Relaxed point defects in PbGe2I6 (R-3m)

Each is one defect in a periodic cell, named by the atoms that it adds and removes. Nearby atoms may have rearranged, and its site needn't be the most stable one. Unless it was free, the lattice is the bulk crystal's, which may come from another functional.

One interstitial Si atom (Ge14I42Pb7Si, charge +2), relaxed in r2SCAN+rVV10:
64
Lattice="2.1568 -11.2071 0 10.784 -3.7357 0 -2.1568 1.2452 20.9935" pbc="T T T"
I 10.768 -13.688 2.001
I 4.331 -9.949 1.997
I 8.625 -9.947 2.004
I 10.79 -6.232 2.002
I 2.158 -6.237 2.091
I 6.472 -6.208 2.086
I 4.317 -2.493 2.074
Si 4.312 -4.968 3.665
I 6.476 -11.167 5.382
I 10.75 -11.222 5.393
I 8.659 -7.494 5.385
I 4.33 -7.382 5.385
I 2.22 -3.792 5.38
I 6.393 -3.749 5.375
I 0.008 0.009 5.377
Ge 8.561 -12.399 7.125
Ge 10.77 -8.799 7.127
Ge 6.544 -8.688 7.129
Ge 8.734 -5.08 7.137
Ge 2.181 -1.098 7.136
Ge 2.015 -8.779 7.15
Ge 4.309 -4.984 7.359
I 10.777 -13.701 8.803
I 4.308 -9.992 8.804
I 8.61 -9.957 8.808
I -0.033 -2.494 8.801
I 2.11 -6.26 8.869
I 6.51 -6.257 8.865
I 4.295 -2.441 8.868
I 6.48 -11.195 12.176
I 10.786 -11.207 12.173
I 4.321 -7.47 12.165
I 8.64 -7.473 12.173
I 2.161 -3.727 12.161
I 6.481 -3.727 12.17
I 0.005 0.003 12.172
Ge 8.628 -12.453 13.885
Ge 2.158 -8.72 13.884
Ge 6.472 -8.716 13.886
Ge 0.002 -4.979 13.881
Ge 4.309 -4.982 13.882
Ge 8.63 -4.976 13.884
Ge 2.153 -1.248 13.883
I 10.779 -13.707 15.6
I 4.313 -9.971 15.598
I 8.625 -9.961 15.6
I 2.155 -6.234 15.595
I 6.454 -6.227 15.596
I -0.01 -2.499 15.598
I 4.304 -2.495 15.596
I 0.007 -7.452 18.947
I 2.157 -3.739 18.926
I 6.455 -3.727 18.938
I 6.506 -11.191 18.962
I 4.303 -7.525 18.968
I 8.59 -7.431 18.965
I 0.008 -0.014 18.958
Pb 8.599 -9.987 20.948
Pb 2.144 -6.249 20.9
Pb 6.509 -6.22 20.946
Pb -0.014 -2.472 20.902
Pb 4.345 -2.491 20.891
Pb 0.003 -9.954 20.979
Pb 4.299 -9.924 20.955

One interstitial Si atom (Ge14I42Pb7Si, charge +4), relaxed in r2SCAN+rVV10:
64
Lattice="2.1568 -11.2071 0 10.784 -3.7357 0 -2.1568 1.2452 20.9935" pbc="T T T"
Pb 6.464 -11.2 0.025
Pb 10.778 -11.227 0.001
Pb 4.306 -7.487 0.018
Pb 2.159 -3.74 0.011
Pb 6.464 -3.744 0.025
Pb 10.783 -3.744 0.006
I 8.648 -9.941 2.036
I 2.135 -6.229 2.039
I 10.789 -6.241 2.031
I 10.788 -13.715 2.081
I 4.297 -9.967 2.102
I 6.451 -6.239 2.077
I 4.308 -2.478 2.082
I 10.762 -11.173 5.227
I 6.548 -11.125 5.215
I 8.667 -7.462 5.237
I 4.215 -7.415 5.21
I 2.153 -3.763 5.23
I 6.461 -3.729 5.233
I 0.013 -0.119 5.222
Ge 8.682 -12.304 6.717
Ge 8.699 -5.124 6.721
Ge 4.181 -4.977 6.7
Ge 6.551 -9.011 6.998
Ge 10.791 -8.709 6.993
Ge 2.323 -8.463 6.955
Ge 1.849 -1.198 6.991
I 4.294 -9.978 8.698
I 8.593 -9.964 8.707
I 2.138 -6.276 8.711
I 0.003 -2.49 8.715
I 10.626 -13.734 8.966
I 6.477 -6.076 8.988
I 4.417 -2.593 8.971
Si 6.462 -3.733 9.768
I 6.493 -11.21 12.241
I 10.763 -11.133 12.248
I 4.337 -7.463 12.247
I 8.713 -7.468 12.239
I 2.135 -3.79 12.246
I 6.478 -3.723 12.177
I 0.008 0.023 12.245
Ge 0.014 -4.971 13.877
Ge 2.128 -8.857 14.006
Ge 6.386 -8.597 13.98
Ge 2.308 -1.224 13.985
Ge 8.619 -12.164 14.094
Ge 4.101 -5.135 14.134
Ge 8.888 -5.083 14.11
I 4.319 -9.974 15.646
I 10.832 -13.716 15.673
I 8.616 -9.973 15.723
I 6.461 -6.266 15.669
I 2.165 -6.238 15.731
I 0.006 -2.474 15.723
I 4.286 -2.476 15.669
I 6.436 -11.223 19.024
I 0 -7.484 19.001
I 4.302 -7.483 19.006
I 8.624 -7.487 19.013
I 2.156 -3.756 19.021
I 6.463 -3.72 18.999
I 0.005 -0.007 19.016
Pb 6.456 -6.219 20.985

One interstitial Si atom (Ge14I42Pb7Si), loosely relaxed in r2SCAN+rVV10:
64
Lattice="2.1568 -11.2071 0 10.784 -3.7357 0 -2.1568 1.2452 20.9935" pbc="T T T"
I 6.589 -6.164 1.816
I 10.777 -13.693 1.931
I 4.341 -10.036 1.876
I 8.652 -9.949 1.929
I 2.18 -6.287 1.915
I 10.84 -6.247 1.97
I 4.371 -2.547 1.951
I 4.829 -7.646 4.72
I 6.488 -11.332 5.239
I 8.792 -7.479 5.295
I 1.915 -10.895 5.398
I 2.314 -4.386 5.438
I 10.594 -11.114 5.466
I 6.197 -3.916 5.653
Si 3.471 -6.488 6.558
Ge 6.708 -8.831 6.809
Ge 8.708 -4.818 7.12
Ge 2.05 -0.889 7.107
Ge 10.693 -8.732 7.171
Ge 8.397 -12.546 7.257
Ge 1.846 -8.278 7.3
Ge 4.813 -4.93 7.974
I 4.263 -9.737 8.592
I 8.543 -9.999 8.813
I 6.755 -6.678 8.824
I 0.021 -2.32 8.78
I 8.162 -2.75 8.996
I 3.964 -1.904 8.952
I 1.806 -6.106 9.225
I 10.668 -11.238 12.234
I 6.427 -11.142 12.248
I 4.286 -7.457 12.196
I 8.611 -7.471 12.212
I 2.117 -3.689 12.229
I 6.344 -3.742 12.225
I -0.037 0.025 12.176
Ge 8.557 -12.441 13.942
Ge 2.1 -8.722 13.905
Ge 6.404 -8.694 13.913
Ge -0.058 -4.993 13.933
Ge 4.256 -4.951 13.937
Ge 8.566 -4.979 13.901
Ge 2.086 -1.222 13.908
I 10.739 -13.708 15.605
I 8.576 -9.969 15.623
I 4.24 -9.931 15.618
I 2.071 -6.267 15.635
I 6.431 -6.192 15.62
I -0.079 -2.485 15.6
I 4.2 -2.505 15.642
I 6.498 -11.187 18.83
I 0.03 -7.509 18.92
I 4.368 -7.513 18.907
I 8.703 -7.497 18.877
I 2.174 -3.77 18.898
I 6.473 -3.763 18.858
I 0.012 -0.025 18.921
Pb 4.348 -2.461 20.836
Pb 4.364 -10.009 20.911
Pb 8.641 -9.979 20.897
Pb 2.207 -6.25 20.896
Pb 6.551 -6.247 20.871
Pb 0.04 -2.514 20.942
Pb 8.619 -2.533 20.917

One interstitial Si atom (Ge14I42Pb7Si, charge +1, atomic moments summing to 0.6 μB), loosely relaxed in r2SCAN+rVV10:
64
Lattice="2.1568 -11.2071 0 10.784 -3.7357 0 -2.1568 1.2452 20.9935" pbc="T T T"
I 6.602 -6.165 1.798
I 4.35 -10.042 1.883
I 8.655 -9.957 1.944
I 2.185 -6.303 1.901
I 10.786 -13.698 1.952
I 10.836 -6.254 1.99
I 4.373 -2.536 1.975
I 4.808 -7.596 4.653
I 6.506 -11.212 5.334
I 2.25 -4.339 5.336
I 2 -10.968 5.446
I 8.74 -7.476 5.361
I 10.613 -11.188 5.502
I 6.229 -3.814 5.635
Si 3.363 -6.46 6.366
Ge 6.679 -8.781 6.878
Ge 2.049 -0.919 7.146
Ge 10.67 -8.723 7.232
Ge 8.735 -4.813 7.167
Ge 8.46 -12.489 7.273
Ge 1.872 -8.312 7.3
Ge 4.709 -4.9 7.757
I 4.25 -9.863 8.706
I 8.507 -9.93 8.849
I -0.005 -2.383 8.81
I 6.606 -6.433 8.925
I 10.494 -13.835 8.98
I 4.08 -2.109 8.991
I 1.81 -6.165 9.202
I 6.426 -11.161 12.216
I 10.67 -11.231 12.221
I 4.274 -7.478 12.18
I 8.601 -7.475 12.186
I 2.106 -3.708 12.206
I 6.373 -3.735 12.198
I -0.039 0.014 12.171
Ge 8.552 -12.449 13.935
Ge 2.097 -8.733 13.909
Ge 6.407 -8.702 13.907
Ge -0.063 -4.995 13.93
Ge 4.255 -4.966 13.916
Ge 8.567 -4.978 13.897
Ge 2.085 -1.232 13.908
I 10.732 -13.719 15.6
I 8.572 -9.969 15.613
I 4.24 -9.949 15.602
I 2.082 -6.259 15.612
I 6.424 -6.205 15.603
I -0.078 -2.485 15.595
I 4.2 -2.528 15.621
I 6.491 -11.193 18.827
I 0.028 -7.526 18.925
I 4.381 -7.521 18.909
I 8.714 -7.502 18.888
I 2.178 -3.763 18.908
I 6.47 -3.766 18.879
I 0.013 -0.024 18.936
Pb 4.347 -2.45 20.841
Pb 4.374 -10.014 20.912
Pb 8.638 -9.99 20.89
Pb 2.214 -6.261 20.874
Pb 6.564 -6.263 20.871
Pb 8.616 -2.54 20.93
Pb 0.043 -2.509 20.952

One interstitial Si atom (Ge14I42Pb7Si, charge +3, atomic moments summing to 0.7 μB), relaxed in r2SCAN+rVV10:
64
Lattice="2.1568 -11.2071 0 10.784 -3.7357 0 -2.1568 1.2452 20.9935" pbc="T T T"
Pb 6.463 -11.208 0.023
Pb 10.777 -11.223 0.005
Pb 4.309 -7.481 0.015
Pb 2.157 -3.741 0.01
Pb 6.462 -3.746 0.024
Pb 10.778 -3.744 0.007
I 8.639 -9.95 2.039
I 2.138 -6.231 2.041
I 10.784 -6.235 2.04
I 10.78 -13.709 2.063
I 4.298 -9.964 2.074
I 6.463 -6.237 2.072
I 4.308 -2.485 2.069
I 10.764 -11.18 5.281
I 6.521 -11.143 5.271
I 4.248 -7.438 5.27
I 8.651 -7.448 5.284
I 2.166 -3.756 5.279
I 6.464 -3.721 5.297
I -0.003 -0.063 5.277
Ge 8.655 -12.32 6.827
Ge 8.692 -5.1 6.829
Ge 4.199 -4.981 6.814
Ge 6.526 -8.923 7.044
Ge 10.79 -8.711 7.021
Ge 2.287 -8.528 6.989
Ge 1.931 -1.201 7.006
I 4.297 -9.976 8.724
I 8.602 -9.958 8.734
I 2.147 -6.253 8.735
I 0.007 -2.486 8.732
I 10.755 -13.654 8.884
I 6.482 -6.284 8.858
I 4.26 -2.482 8.862
Si 6.454 -3.748 9.652
I 6.491 -3.722 12.137
I 6.491 -11.203 12.228
I 10.772 -11.139 12.237
I 4.336 -7.47 12.23
I 8.708 -7.471 12.229
I 2.14 -3.786 12.231
I 0.018 0.012 12.227
Ge 0.015 -4.975 13.882
Ge 2.134 -8.842 13.983
Ge 6.398 -8.62 13.966
Ge 2.286 -1.229 13.965
Ge 8.618 -12.192 14.067
Ge 4.128 -5.123 14.093
Ge 8.859 -5.081 14.08
I 4.317 -9.979 15.65
I 10.823 -13.709 15.665
I 8.612 -9.981 15.716
I 6.464 -6.262 15.667
I 2.173 -6.24 15.711
I 0.002 -2.471 15.711
I 4.296 -2.483 15.662
I 6.446 -11.223 19.007
I -0.006 -7.483 18.988
I 4.305 -7.487 18.99
I 8.621 -7.49 18.994
I 2.155 -3.748 18.995
I 6.46 -3.727 18.984
I 0 -0.006 19.003
Pb 6.459 -6.223 20.991
